Relaxed surfaces of CaSr3B8O16 (P2)

Miller indices refer to the conventional cell with roughly a = 11.9 Å, b = 4.3 Å, c = 6.5 Å, beta = 90.2°. A slab's termination, or an adsorbate's site, needn't be the most stable one. Unless it was free, the lattice is the bulk crystal's, which may come from another functional.

A (001) slab (16 B, 2 Ca, 32 O and 6 Sr atoms), relaxed in r2SCAN with the first 25 atoms held:
56
Lattice="4.316 0 0 0 11.9408 0 0 0 27.2592" pbc="T T F"
B 3.616 8.307 11.117
B 1.462 9.654 11.068
O 0.686 8.513 11.212
O 2.842 9.451 11.246
Sr 1.121 5.965 11.944
Sr 3.315 11.936 11.944
O 2.842 2.479 12.641
O 0.686 3.417 12.676
B 1.462 2.276 12.82
B 3.616 3.623 12.771
O 3.199 4.87 12.938
O 1.056 1.037 13.064
O 1.032 7.091 14.195
O 3.171 10.91 14.238
B 1.451 8.333 14.403
B 3.603 9.674 14.424
O 0.679 9.484 14.513
O 2.835 8.523 14.559
Sr 3.276 5.963 15.192
Ca 1.181 11.934 15.192
O 2.835 3.404 15.824
O 0.679 2.443 15.871
B 3.603 2.253 15.959
B 1.451 3.594 15.98
O 3.171 1.017 16.145
O 1.077 7.152 7.926
B 1.494 8.406 7.94
O 2.888 8.621 7.989
O 0.733 9.575 7.975
B 3.652 9.786 7.971
O 3.248 11.043 8.013
Sr 3.292 6.09 8.666
Ca 1.216 11.887 8.778
O 2.752 3.442 8.917
O 0.594 2.469 8.991
B 1.383 3.599 9.234
B 3.527 2.334 9.263
O 0.974 4.779 9.674
O 3.081 1.198 9.764
O 1.057 10.897 10.838
O 3.199 7.061 10.933
O 1.033 4.836 16.197
O 1.028 10.794 17.266
O 3.172 7.108 17.424
B 1.431 9.615 17.709
B 3.585 8.314 17.77
O 0.647 8.503 18.003
O 2.802 9.442 18
Sr 3.306 0.055 18.387
Sr 1.13 5.867 18.446
O 2.865 2.479 19.216
O 0.707 3.42 19.249
O 1.071 1 19.253
B 1.473 2.257 19.264
B 3.63 3.639 19.272
O 3.223 4.895 19.275

A (001) slab (32 B, 4 Ca, 64 O and 12 Sr atoms), relaxed in r2SCAN:
112
Lattice="8.632 0 0 0 11.9408 0 0 0 28.3908" pbc="T T F"
O 0.695 2.619 7.603
O 7.051 3.297 7.748
Sr 7.508 5.756 7.861
B 7.991 2.33 8.04
O 2.831 3.516 8.146
B 1.464 3.706 8.12
Ca 1.183 0.352 8.161
O 4.929 2.453 8.411
B 5.763 3.527 8.359
B 3.547 2.382 8.503
O 0.886 4.83 8.528
O 7.81 1.164 8.637
O 5.568 4.773 8.764
O 2.976 1.239 8.895
O 7.492 7.093 9.742
O 1.018 10.827 9.744
B 1.478 9.611 10.047
O 3.203 7.075 10.141
B 7.946 8.308 10.052
O 0.705 8.464 10.136
B 3.63 8.308 10.223
B 5.793 9.653 10.248
O 5.39 10.896 10.195
O 5.021 8.503 10.299
O 7.194 9.429 10.298
O 2.848 9.474 10.257
Sr 7.52 0.041 10.943
Sr 1.223 5.924 10.864
Sr 5.334 5.961 10.938
Sr 3.409 0.016 11.05
O 0.694 3.39 11.515
O 7.14 2.518 11.608
B 7.948 3.643 11.66
B 1.46 2.262 11.79
O 2.849 2.474 11.803
O 4.995 3.467 11.848
O 7.561 4.903 11.802
B 5.783 2.332 11.917
B 3.602 3.631 11.923
O 1.038 1.016 11.979
O 3.159 4.871 12.051
O 5.392 1.098 12.199
O 1.038 7.087 13.125
O 5.342 7.073 13.217
O 7.462 10.91 13.216
B 1.443 8.329 13.347
B 7.911 9.673 13.345
O 3.203 10.901 13.302
B 5.767 8.312 13.433
O 0.675 9.491 13.368
O 7.157 8.512 13.486
B 3.606 9.658 13.51
O 2.814 8.522 13.622
O 4.992 9.448 13.654
Ca 1.176 0.007 14.141
Sr 7.595 5.938 14.118
Ca 5.492 11.927 14.25
Sr 3.279 5.996 14.273
O 0.676 2.486 14.737
O 7.13 3.412 14.769
B 7.922 2.276 14.881
O 2.841 3.422 14.905
B 3.595 2.261 15.045
O 4.991 2.443 15.023
B 1.451 3.621 14.957
B 5.759 3.605 15.044
O 7.519 1.033 15.089
O 3.146 1.023 15.175
O 1.026 4.861 15.173
O 5.354 4.847 15.266
O 1.076 10.836 16.192
O 7.475 7.063 16.34
O 5.354 10.917 16.411
B 7.918 8.303 16.468
O 0.679 8.467 16.543
B 1.467 9.602 16.474
O 3.245 7.031 16.589
O 7.165 9.46 16.588
B 5.776 9.672 16.6
B 3.632 8.29 16.731
O 2.824 9.416 16.783
O 5.01 8.544 16.876
Sr 7.725 11.918 17.341
Sr 3.204 11.893 17.447
Sr 1.018 5.973 17.453
Sr 5.539 6.01 17.527
B 1.477 2.281 18.143
O 2.878 2.504 18.093
O 7.164 2.46 18.134
O 0.705 3.43 18.092
O 1.074 1.038 18.195
B 7.946 3.626 18.168
O 7.519 4.858 18.25
B 5.794 2.323 18.344
O 5.021 3.47 18.255
B 3.63 3.625 18.339
O 5.334 1.106 18.647
O 3.176 4.841 18.649
O 7.292 10.695 19.496
O 1.252 7.161 19.627
O 3.494 10.77 19.754
O 5.202 7.104 19.863
B 7.863 9.551 19.887
B 1.447 8.407 20.032
O 0.613 9.481 19.98
O 7.147 8.418 20.244
Ca 5.499 11.582 20.23
B 5.78 8.228 20.271
B 3.675 9.604 20.351
Sr 3.192 6.178 20.53
O 2.735 8.636 20.643
O 5.011 9.315 20.788

A (102) slab (32 B, 4 Ca, 64 O and 12 Sr atoms), relaxed in r2SCAN with the first 37 atoms held:
112
Lattice="4.316 0 0 0 24.7458 0 0 0 29.3955" pbc="T T F"
O 3.171 16.164 12.137
O 1.056 3.852 12.293
Sr 3.276 9.164 13.053
Sr 1.121 21.537 13.053
O 1.056 14.476 13.813
O 3.171 2.165 13.969
O 2.835 6.861 14.335
O 1.032 8.338 14.31
O 3.199 20.741 14.299
B 1.451 7.085 14.435
B 1.462 13.345 14.374
O 0.686 19.271 14.428
B 3.603 1.021 14.473
B 3.616 19.494 14.466
O 0.679 0.861 14.608
Ca 1.181 3.403 14.62
O 0.679 5.945 14.632
O 2.842 13.196 14.599
Sr 3.315 15.776 14.62
O 2.842 18.356 14.641
B 3.603 5.785 14.767
B 3.616 12.058 14.774
O 0.686 12.281 14.812
B 1.451 24.467 14.805
O 3.199 10.811 14.94
B 1.462 18.208 14.866
O 1.032 23.214 14.93
O 2.835 24.691 14.905
O 3.171 4.642 15.271
O 1.056 17.076 15.427
Sr 1.121 10.015 16.187
Sr 3.276 22.388 16.187
O 1.056 2.954 16.947
O 3.171 15.388 17.103
O 3.199 9.219 17.434
O 1.032 21.562 17.444
O 2.835 20.085 17.469
O 2.599 4.894 7.577
O 0.452 3.976 7.881
O 3.251 0.624 8.009
B 1.278 5.119 7.976
B 3.4 4.007 8.24
O 0.739 23.937 8.333
B 3.658 24.147 8.277
Ca 1.202 1.67 8.462
O 0.876 6.282 8.459
B 1.501 22.805 8.597
O 2.895 23.017 8.582
O 1.089 21.585 8.915
O 2.971 3.133 9.161
Sr 1.142 7.972 9.929
Sr 3.307 20.768 9.879
O 1.042 1.243 10.756
O 2.814 18.236 10.904
O 3.182 13.724 10.985
O 3.234 7.532 11.079
B 1.44 18.48 11.123
O 0.66 17.313 11.184
O 1.023 19.73 11.201
B 1.451 0.111 11.309
B 3.596 12.531 11.341
B 3.636 6.303 11.442
B 3.589 17.219 11.449
Sr 3.296 2.56 11.466
O 0.677 12.332 11.46
O 2.829 24.704 11.538
O 0.703 6.147 11.582
O 1.03 9.918 11.64
B 1.447 11.183 11.577
Ca 1.188 14.837 11.569
O 2.859 5.204 11.699
O 2.833 11.402 11.671
B 3.608 23.568 11.672
O 0.673 23.794 11.746
O 3.197 22.308 11.788
B 1.479 5.023 11.867
B 3.604 14.208 17.478
B 1.445 1.872 17.617
O 0.703 7.784 17.615
B 3.63 7.974 17.607
O 0.676 14.011 17.572
B 1.452 20.305 17.564
Sr 3.308 4.287 17.68
O 0.679 19.166 17.735
O 2.859 6.84 17.764
B 1.448 12.907 17.826
O 2.834 13.075 17.758
Ca 1.168 16.635 17.792
O 2.82 1.757 17.91
B 1.466 6.655 17.938
B 3.606 19.007 17.887
B 3.601 0.603 18.008
O 3.186 24.099 18.035
O 1.044 11.656 18.121
O 0.664 0.858 18.15
O 1.059 5.476 18.338
O 3.179 17.856 18.378
Sr 3.267 11.099 19.229
Sr 1.137 23.131 19.347
O 1.029 16.031 19.99
O 3.232 22.412 20.377
O 0.715 20.978 20.72
B 3.638 21.192 20.696
B 1.397 15.033 20.815
Sr 3.309 17.456 20.823
O 3.136 12.616 20.862
O 2.873 20.062 20.942
B 1.481 19.855 21.039
B 3.564 13.829 21.151
O 2.757 14.983 21.189
O 0.595 14.091 21.383
O 1.074 18.643 21.351

A (10-1) slab (16 B, 2 Ca, 32 O and 6 Sr atoms), relaxed in r2SCAN with the first 21 atoms held:
56
Lattice="4.316 0 0 0 13.5962 0 0 0 26.8527" pbc="T T F"
B 1.451 2.787 11.483
O 1.032 6.711 11.586
Sr 3.276 5.245 11.923
Sr 3.315 12.043 11.923
O 1.032 3.779 12.26
B 1.451 7.703 12.362
O 2.835 7.795 12.59
O 0.679 8.663 13.008
B 3.603 8.871 13.021
O 3.171 10.046 13.448
O 1.056 12.424 13.405
O 2.842 0.296 13.722
B 1.462 0.033 13.782
O 0.686 1.104 14.201
B 3.616 1.239 14.383
O 3.199 5.129 14.425
Sr 1.121 3.692 14.775
Ca 1.181 10.49 14.775
O 3.199 2.255 15.125
B 3.616 6.145 15.168
O 0.686 6.28 15.349
O 2.805 3.504 7.871
B 1.455 3.203 8.042
O 1.028 1.958 8.08
O 0.653 4.352 8.246
B 3.592 4.382 8.549
O 3.194 8.152 8.878
Sr 1.122 6.782 9.089
Ca 1.125 0.225 9.292
O 3.207 5.309 9.45
B 3.604 9.229 9.498
O 0.68 9.411 9.67
B 1.456 10.492 10.024
O 2.837 10.256 10.076
O 3.198 0.453 10.296
O 1.045 11.722 10.362
B 3.594 1.619 10.82
O 0.662 1.747 11.001
O 2.82 2.683 11.217
O 2.839 7.16 15.698
B 1.455 7.342 15.765
O 1.056 8.533 16.24
O 3.145 10.875 16.166
B 3.583 12.079 16.533
O 0.659 12.268 16.539
O 2.815 13.164 16.902
B 1.422 13.299 17.122
O 1.011 3.618 17.251
Sr 3.298 8.776 17.508
Sr 3.259 2.13 17.607
O 1.006 0.742 17.801
B 1.387 4.485 18.214
O 2.756 4.48 18.552
O 3.131 6.871 18.718
B 3.559 5.628 18.754
O 0.592 5.322 18.931

A (101) slab (16 B, 2 Ca, 32 O and 6 Sr atoms), relaxed in r2SCAN with the first 22 atoms held:
56
Lattice="4.316 0 0 0 13.5901 0 0 0 26.8575" pbc="T T F"
O 0.679 8.679 11.436
B 3.603 8.555 11.605
O 3.171 4.848 11.662
Ca 1.181 6.203 12.011
Sr 1.121 12.998 12.011
B 3.603 3.851 12.416
O 3.171 7.558 12.359
O 0.679 3.727 12.585
B 1.451 2.663 13.039
O 2.835 2.904 13.086
O 3.199 12.511 13.407
O 1.032 1.473 13.45
O 0.686 11.11 13.871
B 3.616 11.336 13.856
O 2.842 10.269 14.289
O 1.056 6.303 14.379
B 1.462 10.176 14.543
Sr 3.276 0.959 14.864
Sr 3.315 7.754 14.864
B 1.462 5.331 15.185
O 1.056 9.204 15.35
O 2.842 5.238 15.439
O 0.6 7.822 7.947
B 3.561 8.134 8.05
O 3.127 9.369 7.952
O 2.761 7.002 8.336
B 1.397 7.012 8.693
O 1.039 3.329 8.944
Sr 3.292 4.685 9.22
Sr 3.268 11.216 9.233
B 1.445 2.261 9.579
O 1.033 6.178 9.688
O 2.837 2.099 9.786
B 3.609 1.014 10.137
O 0.679 1.222 10.137
O 1.034 10.905 10.475
O 3.189 13.388 10.504
O 2.831 9.557 11.032
B 1.443 9.728 10.974
O 0.681 4.326 15.736
B 3.612 4.186 15.878
O 1.032 0.558 16.415
O 3.209 3.033 16.433
O 2.831 12.69 16.719
B 1.446 12.923 16.763
O 0.675 11.838 17.137
O 3.098 7.865 17.297
B 3.595 11.652 17.288
Ca 1.192 9.313 17.637
Sr 1.122 2.799 17.658
O 3.182 10.563 17.886
B 3.508 7.117 18.335
O 0.967 4.789 18.735
O 0.568 7.178 18.662
B 1.384 6.033 18.86
O 2.716 6.348 19.134
